Relaxed structures from a DFT study of a Si vacancy near the interface of SiO2 on Si(001) under 1.5% biaxial tension

They can include metastable forms and reference structures, such as a clean host or a free molecule. Learned potentials proposed many of the starting structures, and made any amorphous part.

A periodic cell (H6O69Si132, charge +1, net moment 1 μB), relaxed in HSE06:
207
Lattice="11.0519 0 0 0 11.0519 0 0.5807 0.1501 29.684" pbc="T T T"
O 2.866 8.335 0.214
O 8.448 2.775 0.314
Si 1.708 7.232 0.644
Si 1.323 1.307 0.741
Si 4.48 4.214 0.673
Si 3.989 9.47 0.666
Si 7.362 1.628 0.802
Si 7.607 7.543 0.818
Si 9.321 9.295 0.777
Si 9.57 3.845 0.889
Si 2.893 5.538 1.89
Si 2.868 0.039 2
Si 8.459 5.632 2.001
Si 0.113 8.354 1.993
Si 5.679 8.364 1.958
Si 8.44 0.011 2.117
Si 5.772 2.848 2.078
Si 0.059 2.671 2.189
Si 4.296 1.433 3.317
Si 1.518 4.174 3.32
Si 4.311 6.906 3.288
Si 7.088 4.265 3.417
Si 9.877 6.917 3.382
Si 1.484 9.734 3.369
Si 6.969 9.743 3.395
Si 9.783 1.349 3.55
Si 2.899 8.298 4.647
Si 5.639 0.073 4.728
Si 2.91 2.807 4.669
Si 0.175 5.545 4.733
Si 5.662 5.587 4.733
Si 8.418 8.322 4.667
Si 8.441 2.868 4.796
Si 0.148 11.046 4.804
Si 1.525 1.438 6.046
Si 4.277 4.186 6.038
Si 4.255 9.718 6.014
Si 7.011 1.459 6.063
Si 1.536 6.934 6.057
Si 7.072 6.963 6.067
Si 9.795 9.651 6.071
Si 9.829 4.261 6.158
Si 2.901 0.042 7.362
Si 8.46 0.054 7.378
Si 5.669 2.838 7.399
Si 11.194 2.796 7.414
Si 2.903 5.552 7.399
Si 5.63 8.29 7.381
Si 11.189 8.31 7.422
Si 8.454 5.71 7.546
Si 6.806 9.94 8.541
Si 4.246 1.456 8.672
Si 1.512 4.176 8.736
Si 7.071 4.195 8.746
Si 1.545 9.699 8.691
Si 9.822 1.403 8.764
Si 4.276 6.917 8.766
Si 9.832 7.167 8.995
Si 11.176 10.982 10.044
Si 5.565 0.092 10.098
Si 2.873 2.759 10.083
Si 8.417 2.777 10.088
Si 5.652 5.5 10.082
Si 11.185 5.543 10.105
Si 2.871 8.301 10.071
Si 9.766 9.333 11.044
Si 1.523 1.318 11.383
Si 7.014 1.389 11.417
Si 4.304 4.09 11.414
Si 9.825 4.132 11.432
Si 1.572 6.834 11.427
Si 7.006 6.824 11.441
Si 4.231 9.701 11.409
Si 8.354 10.797 12.463
Si 11.108 8.147 12.637
Si 11.217 2.691 12.693
Si 5.651 8.307 12.656
Si 5.652 2.763 12.839
Si 2.975 5.471 12.758
Si 8.438 5.497 12.783
Si 2.874 11.052 12.815
Si 9.744 1.175 13.759
Si 1.425 9.529 13.947
Si 1.575 4.065 14.046
Si 4.347 6.935 14.04
Si 7.006 9.614 14.033
Si 4.263 1.393 14.22
Si 7.061 4.166 14.177
Si 9.801 6.856 14.156
Si 8.514 2.585 15.219
Si 11.015 10.851 15.181
Si 2.835 8.226 15.323
Si 11.255 5.409 15.386
Si 8.359 8.268 15.438
Si 5.836 5.792 15.484
Si 5.684 11.011 15.451
Si 3.072 2.985 15.574
O 1.001 0.844 15.894
Si 10.236 3.605 16.489
Si 4.088 9.701 16.642
Si 7.389 1.12 16.679
Si 4.249 4.662 16.681
Si 1.79 6.592 16.699
Si 9.499 9.856 16.678
Si 0.802 1.991 17.02
O 2.32 2.58 17.016
Si 7.004 7.199 17.053
O 3.026 5.64 17.214
O 8.459 11.029 17.198
H 3.195 10.664 17.345
H 9.705 3.976 17.815
O 6.879 2.06 17.909
O 5.081 4.028 17.928
O 1.023 7.249 17.975
O 10.115 9.061 17.969
Si 5.469 8.633 18.165
O 11.361 1.244 18.359
Si 6.409 3.434 18.631
O 7.628 4.517 18.661
O 9.661 6.516 18.723
Si 10.73 7.751 18.717
Si 8.09 6.072 18.918
O 6.057 9.937 18.987
O 4.885 7.614 19.314
Si 11.131 1.217 19.956
O 5.965 3.081 20.124
O 11.156 8.243 20.194
O 9.54 1.167 20.317
O 0.775 2.553 20.51
O 7.839 6.342 20.509
Si 5.794 10.506 20.492
O 0.719 10.879 20.512
O 4.828 0.744 20.569
O 3.377 2.906 20.775
Si 4.691 7.759 20.925
Si 4.85 2.308 20.997
O 1.754 4.959 21.146
O 7.223 10.967 21.061
Si 11.102 9.546 21.158
Si 1.918 3.335 21.343
O 3.168 7.318 21.25
O 5.061 9.299 21.306
Si 8.759 0.224 21.396
O 9.54 9.862 21.453
O 5.664 6.792 21.768
Si 7.14 6.173 21.971
Si 2.437 6.116 22.058
O 7.065 4.618 22.438
O 5.352 2.529 22.519
O 0.809 9.224 22.538
O 8.833 0.965 22.817
O 1.683 2.865 22.865
O 3.58 5.326 22.883
O 1.393 6.746 23.114
O 7.886 7.015 23.139
Si 6.307 3.52 23.373
H 2.096 3.343 23.588
Si 0.707 8.094 23.686
O 10.225 7.775 24.006
O 7.321 2.583 24.215
Si 8.228 1.24 24.276
O 5.398 4.343 24.431
Si 4.028 5.186 24.414
Si 8.766 7.317 24.467
O 7.361 10.979 24.725
O 1.414 8.615 25.031
O 2.809 4.343 25.088
O 4.231 6.647 25.059
O 9.491 1.53 25.25
O 8.892 5.933 25.318
O 8.146 8.523 25.382
O 5.625 8.918 25.492
H 2.883 10.631 25.486
Si 7.052 9.693 25.678
O 0.827 2.766 25.91
Si 2.228 9.486 26.126
Si 4.703 7.745 26.153
Si 10.378 2.292 26.36
Si 2.105 3.648 26.365
O 9.584 3.673 26.733
O 3.38 8.486 26.743
Si 9.16 5.25 26.759
O 3.231 2.72 27.062
O 5.465 4.191 27.17
O 7.035 10.344 27.178
O 5.553 6.888 27.259
O 1.198 10.07 27.252
O 1.673 4.834 27.363
O 10.611 1.177 27.535
O 5.459 1.48 27.514
O 10.374 6.085 27.474
O 7.776 5.4 27.588
Si 4.685 2.883 27.746
Si 6.184 5.5 27.825
Si 6.262 0.255 28.227
Si 11.29 10.924 28.241
Si 0.624 5.597 28.313
O 10.177 9.923 28.896
O 1.444 6.796 29.038
O 5.216 10.373 29.049
H 7.912 7.436 29.07
O 7.335 0.964 29.209
O 4.503 3.211 29.328
O 11.118 4.531 29.383
O 5.908 5.433 29.433
O 1.065 0.366 29.54
H 2.488 2.409 29.48

A periodic cell (H6O69Si132, charge -1, net moment 1 μB), relaxed in HSE06:
207
Lattice="11.0519 0 0 0 11.0519 0 0.5807 0.1501 29.684" pbc="T T T"
O 2.872 8.346 0.22
O 8.453 2.783 0.324
Si 4.488 4.224 0.703
Si 1.715 7.244 0.673
Si 3.994 9.479 0.696
Si 1.337 1.319 0.769
Si 7.367 1.638 0.829
Si 7.614 7.554 0.847
Si 9.329 9.304 0.804
Si 9.573 3.853 0.914
Si 2.9 5.55 1.915
Si 2.874 0.048 2.032
Si 8.468 5.643 2.027
Si 0.12 8.365 2.02
Si 5.685 8.377 1.989
Si 8.441 0.017 2.14
Si 5.776 2.856 2.105
Si 0.062 2.678 2.212
Si 1.524 4.184 3.347
Si 4.311 6.924 3.32
Si 4.306 1.44 3.356
Si 7.096 4.276 3.442
Si 9.882 6.932 3.414
Si 1.486 9.743 3.403
Si 6.971 9.758 3.433
Si 9.783 1.354 3.57
Si 2.91 2.814 4.698
Si 2.91 8.325 4.685
Si 8.426 8.336 4.706
Si 5.646 0.087 4.777
Si 8.439 2.867 4.814
Si 0.186 5.56 4.762
Si 5.665 5.602 4.756
Si 0.142 11.054 4.836
Si 1.527 1.44 6.079
Si 7.051 1.456 6.111
Si 4.283 4.196 6.061
Si 1.54 6.964 6.091
Si 7.063 6.979 6.097
Si 4.271 9.716 6.072
Si 9.783 9.681 6.125
Si 9.844 4.244 6.166
Si 5.669 2.838 7.411
Si 2.913 5.573 7.419
Si 5.677 8.353 7.428
Si 2.876 11.086 7.406
Si 8.434 0.056 7.457
Si 11.191 2.782 7.452
Si 8.462 5.683 7.521
Si 11.193 8.338 7.463
Si 4.241 1.462 8.689
Si 1.513 4.193 8.747
Si 9.876 1.35 8.834
Si 7.08 4.195 8.754
Si 4.303 6.95 8.761
Si 1.482 9.754 8.79
Si 7.021 9.754 8.803
Si 9.805 7.139 8.965
Si 5.567 0.085 10.03
Si 2.914 2.814 10.069
Si 8.43 2.759 10.082
Si 5.708 5.566 10.083
Si 11.177 5.555 10.094
Si 2.878 8.323 10.067
Si 11.111 10.928 10.277
Si 8.39 8.639 10.421
Si 1.563 1.351 11.322
Si 7.013 1.341 11.379
Si 4.358 4.133 11.392
Si 9.822 4.135 11.425
Si 1.573 6.853 11.409
Si 7.062 6.948 11.438
Si 4.248 9.725 11.401
Si 8.366 10.627 12.259
Si 11.161 8.199 12.625
Si 11.226 2.669 12.654
Si 2.975 5.465 12.743
Si 5.598 8.287 12.686
Si 5.674 2.753 12.808
Si 8.445 5.525 12.768
Si 2.888 11.082 12.789
Si 9.749 1.053 13.607
Si 1.477 9.528 13.938
Si 1.568 4.053 14.02
Si 7.013 9.608 13.98
Si 7.093 4.15 14.134
Si 4.322 6.922 14.059
Si 9.836 6.883 14.117
Si 4.279 1.399 14.199
Si 8.544 2.513 15.094
Si 11.02 10.824 15.125
Si 2.85 8.23 15.349
Si 11.264 5.415 15.36
Si 8.361 8.264 15.4
Si 5.711 11.013 15.417
Si 5.845 5.761 15.466
Si 3.07 2.981 15.55
O 0.957 0.844 15.875
Si 10.218 3.586 16.4
Si 7.425 1.117 16.622
Si 4.126 9.709 16.637
Si 9.506 9.845 16.634
Si 4.252 4.648 16.667
Si 1.798 6.583 16.692
Si 0.781 2.001 16.982
O 2.308 2.567 16.994
Si 7.012 7.192 17.023
O 3.037 5.632 17.219
O 8.485 11.03 17.183
H 3.247 10.671 17.364
H 9.604 3.934 17.698
O 6.925 2.077 17.856
O 5.077 4.012 17.931
O 10.128 9.053 17.941
O 1.034 7.22 17.99
Si 5.498 8.631 18.151
O 11.355 1.278 18.351
Si 6.424 3.424 18.597
O 7.626 4.522 18.68
O 9.664 6.512 18.729
Si 10.733 7.746 18.691
Si 8.086 6.083 18.898
O 6.102 9.917 19.01
O 4.902 7.62 19.316
Si 11.13 1.229 19.938
O 5.99 3.038 20.094
O 11.15 8.246 20.179
O 9.543 1.183 20.326
O 0.782 2.549 20.529
O 7.843 6.356 20.504
Si 5.808 10.498 20.495
O 0.713 10.884 20.493
O 4.824 0.726 20.574
O 3.393 2.905 20.765
Si 4.705 7.76 20.919
Si 4.866 2.297 20.973
Si 11.098 9.55 21.132
O 7.221 10.99 21.091
O 1.767 4.957 21.151
Si 1.936 3.331 21.339
O 3.18 7.321 21.252
O 5.076 9.296 21.322
Si 8.765 0.234 21.396
O 9.538 9.867 21.442
O 5.668 6.79 21.776
Si 7.15 6.179 21.959
Si 2.444 6.122 22.055
O 7.077 4.622 22.433
O 5.363 2.534 22.498
O 0.805 9.234 22.518
O 8.856 0.96 22.827
O 1.719 2.867 22.868
O 3.579 5.335 22.893
O 1.391 6.757 23.102
O 7.893 7.014 23.141
Si 6.313 3.522 23.358
H 2.133 3.348 23.588
Si 0.709 8.11 23.671
O 10.228 7.793 24.005
O 7.327 2.584 24.201
Si 8.239 1.246 24.279
O 5.402 4.339 24.42
Si 4.036 5.189 24.42
Si 8.771 7.326 24.468
O 7.371 10.986 24.735
O 1.425 8.635 25.01
O 2.817 4.352 25.099
O 4.25 6.65 25.062
O 9.499 1.549 25.252
O 8.91 5.946 25.322
O 8.148 8.531 25.383
O 5.63 8.926 25.504
H 2.893 10.638 25.495
Si 7.057 9.704 25.694
O 0.835 2.777 25.92
Si 2.227 9.494 26.127
Si 4.71 7.749 26.162
Si 10.386 2.302 26.373
Si 2.113 3.661 26.381
O 9.59 3.686 26.733
O 3.377 8.486 26.734
Si 9.171 5.265 26.77
O 3.242 2.733 27.068
O 5.475 4.198 27.172
O 1.191 10.076 27.241
O 7.037 10.357 27.188
O 5.555 6.893 27.267
O 1.676 4.849 27.37
O 10.614 1.18 27.534
O 5.461 1.487 27.523
O 10.388 6.097 27.477
O 7.78 5.415 27.582
Si 4.694 2.894 27.764
Si 6.191 5.506 27.842
Si 6.265 0.265 28.252
Si 0.63 5.607 28.337
Si 11.299 10.932 28.257
O 10.191 9.935 28.912
O 1.453 6.804 29.053
H 7.915 7.452 29.096
O 5.22 10.379 29.062
O 7.343 0.983 29.215
O 4.513 3.229 29.336
O 11.11 4.531 29.382
O 5.919 5.435 29.441
O 1.1 0.388 29.524
H 2.502 2.426 29.512

A periodic cell (H6O69Si132, charge -3, net moment 1 μB), relaxed in HSE06:
207
Lattice="11.0519 0 0 0 11.0519 0 0.5807 0.1501 29.684" pbc="T T T"
O 2.862 8.355 0.216
O 8.446 2.787 0.324
Si 4.481 4.232 0.738
Si 1.709 7.256 0.706
Si 3.982 9.482 0.726
Si 1.341 1.336 0.805
Si 9.319 9.315 0.839
Si 7.363 1.649 0.861
Si 9.561 3.851 0.948
Si 7.614 7.571 0.89
Si 2.891 5.56 1.932
Si 2.869 0.051 2.05
Si 8.47 5.647 2.041
Si 0.108 8.38 2.036
Si 5.673 8.394 2.006
Si 5.774 2.866 2.125
Si 8.429 0.021 2.16
Si 0.048 2.674 2.231
Si 4.302 6.937 3.336
Si 4.297 1.45 3.37
Si 1.515 4.186 3.358
Si 9.875 6.945 3.427
Si 1.481 9.747 3.421
Si 7.094 4.289 3.457
Si 6.954 9.771 3.455
Si 9.768 1.356 3.592
Si 2.903 2.822 4.694
Si 2.909 8.333 4.687
Si 8.416 8.349 4.693
Si 5.626 0.1 4.784
Si 8.428 2.878 4.809
Si 0.182 5.573 4.753
Si 5.658 5.614 4.755
Si 0.134 11.057 4.837
Si 1.521 1.446 6.077
Si 7.042 1.465 6.109
Si 4.275 4.206 6.057
Si 9.834 4.263 6.147
Si 1.537 6.974 6.09
Si 7.055 6.997 6.094
Si 4.257 9.725 6.088
Si 9.771 9.686 6.123
Si 5.659 2.847 7.403
Si 11.186 2.812 7.421
Si 2.911 5.583 7.414
Si 5.678 8.372 7.437
Si 2.85 11.087 7.422
Si 8.42 0.063 7.45
Si 8.458 5.695 7.503
Si 11.182 8.343 7.456
Si 4.242 1.458 8.686
Si 1.513 4.198 8.738
Si 7.066 4.219 8.737
Si 9.863 1.398 8.791
Si 4.287 6.972 8.763
Si 7.052 9.738 8.832
Si 1.433 9.767 8.818
Si 9.807 7.132 8.959
Si 5.577 0.083 10.024
Si 2.913 2.813 10.06
Si 8.418 2.788 10.058
Si 5.703 5.586 10.08
Si 11.196 5.563 10.093
Si 2.842 8.321 10.084
Si 11.029 10.99 10.272
Si 8.478 8.638 10.465
Si 1.549 1.354 11.308
Si 7.026 1.356 11.366
Si 4.356 4.139 11.385
Si 9.822 4.146 11.41
Si 7.088 6.955 11.429
Si 4.241 9.726 11.388
Si 1.536 6.872 11.463
Si 8.447 10.665 12.173
Si 10.964 8.243 12.466
Si 11.232 2.686 12.646
Si 2.975 5.473 12.727
Si 5.614 8.297 12.668
Si 5.672 2.747 12.788
Si 8.457 5.528 12.775
Si 2.846 11.048 12.778
Si 9.763 1.069 13.6
Si 1.392 9.445 13.85
Si 7.064 9.626 13.92
Si 1.579 4.058 14.018
Si 4.329 6.929 14.04
Si 7.095 4.141 14.118
Si 9.889 6.871 14.102
Si 4.271 1.376 14.168
Si 8.546 2.507 15.089
Si 11.026 10.795 15.092
Si 2.816 8.224 15.303
Si 11.259 5.391 15.376
Si 5.846 5.756 15.446
Si 8.376 8.246 15.36
Si 5.725 10.993 15.376
Si 3.08 2.964 15.529
O 0.982 0.766 15.895
Si 10.233 3.547 16.402
Si 7.424 1.101 16.6
Si 4.255 4.641 16.644
Si 4.12 9.692 16.587
Si 9.501 9.831 16.6
Si 1.804 6.567 16.675
Si 0.798 1.959 16.959
O 2.319 2.537 16.977
Si 7.015 7.194 16.996
O 3.047 5.623 17.22
O 8.483 11.014 17.175
H 3.274 10.661 17.346
H 9.653 3.867 17.727
O 6.929 2.06 17.851
O 5.081 4.003 17.918
O 10.132 9.049 17.924
O 1.047 7.213 17.989
Si 5.489 8.622 18.114
O 11.39 1.27 18.361
Si 6.431 3.416 18.571
O 7.633 4.517 18.67
O 9.669 6.508 18.728
Si 10.739 7.743 18.665
Si 8.086 6.084 18.873
O 6.088 9.911 18.99
O 4.894 7.624 19.306
Si 11.141 1.227 19.936
O 5.998 3.039 20.08
O 11.152 8.245 20.163
O 9.552 1.183 20.326
O 7.846 6.348 20.494
Si 5.806 10.496 20.468
O 0.715 10.883 20.508
O 4.825 0.727 20.562
O 0.785 2.543 20.553
O 3.398 2.906 20.757
Si 4.709 7.765 20.903
Si 4.875 2.299 20.954
Si 11.092 9.54 21.119
O 7.22 10.991 21.067
O 1.774 4.954 21.164
Si 1.946 3.328 21.344
O 3.186 7.324 21.26
O 5.078 9.301 21.312
Si 8.763 0.23 21.382
O 9.531 9.86 21.427
O 5.673 6.8 21.769
Si 7.155 6.184 21.947
Si 2.45 6.125 22.062
O 7.072 4.629 22.433
O 5.366 2.536 22.484
O 0.789 9.225 22.514
O 8.848 0.943 22.822
O 1.75 2.862 22.877
O 3.582 5.341 22.906
O 1.389 6.758 23.104
O 7.899 7.014 23.137
Si 6.31 3.522 23.351
H 2.141 3.361 23.598
Si 0.705 8.11 23.674
O 10.226 7.789 24.016
O 7.329 2.582 24.186
Si 8.241 1.244 24.276
O 5.396 4.327 24.419
Si 4.038 5.191 24.435
Si 8.764 7.327 24.475
O 7.37 10.991 24.743
O 1.428 8.644 25.004
O 2.813 4.366 25.113
O 4.266 6.652 25.067
O 9.506 1.559 25.237
O 8.899 5.951 25.331
O 8.141 8.539 25.38
O 5.627 8.933 25.519
H 2.896 10.634 25.507
Si 7.053 9.714 25.714
O 0.835 2.789 25.922
Si 2.221 9.494 26.14
Si 4.712 7.75 26.179
Si 10.386 2.306 26.375
Si 2.111 3.67 26.402
O 9.582 3.688 26.722
O 3.368 8.477 26.734
Si 9.17 5.269 26.784
O 3.246 2.74 27.072
O 5.473 4.205 27.178
O 1.178 10.077 27.238
O 7.031 10.373 27.199
O 5.559 6.894 27.275
O 1.668 4.851 27.389
O 10.61 1.177 27.52
O 5.456 1.491 27.537
O 10.394 6.097 27.474
O 7.778 5.414 27.587
Si 4.694 2.901 27.786
Si 6.189 5.506 27.868
Si 6.258 0.272 28.285
Si 11.302 10.942 28.276
Si 0.624 5.611 28.37
O 10.2 9.957 28.937
O 1.45 6.807 29.069
H 7.903 7.46 29.14
O 5.212 10.377 29.074
O 7.334 0.997 29.234
O 4.511 3.247 29.346
O 11.086 4.532 29.393
O 1.136 0.429 29.495
O 5.916 5.437 29.457
H 2.513 2.465 29.574
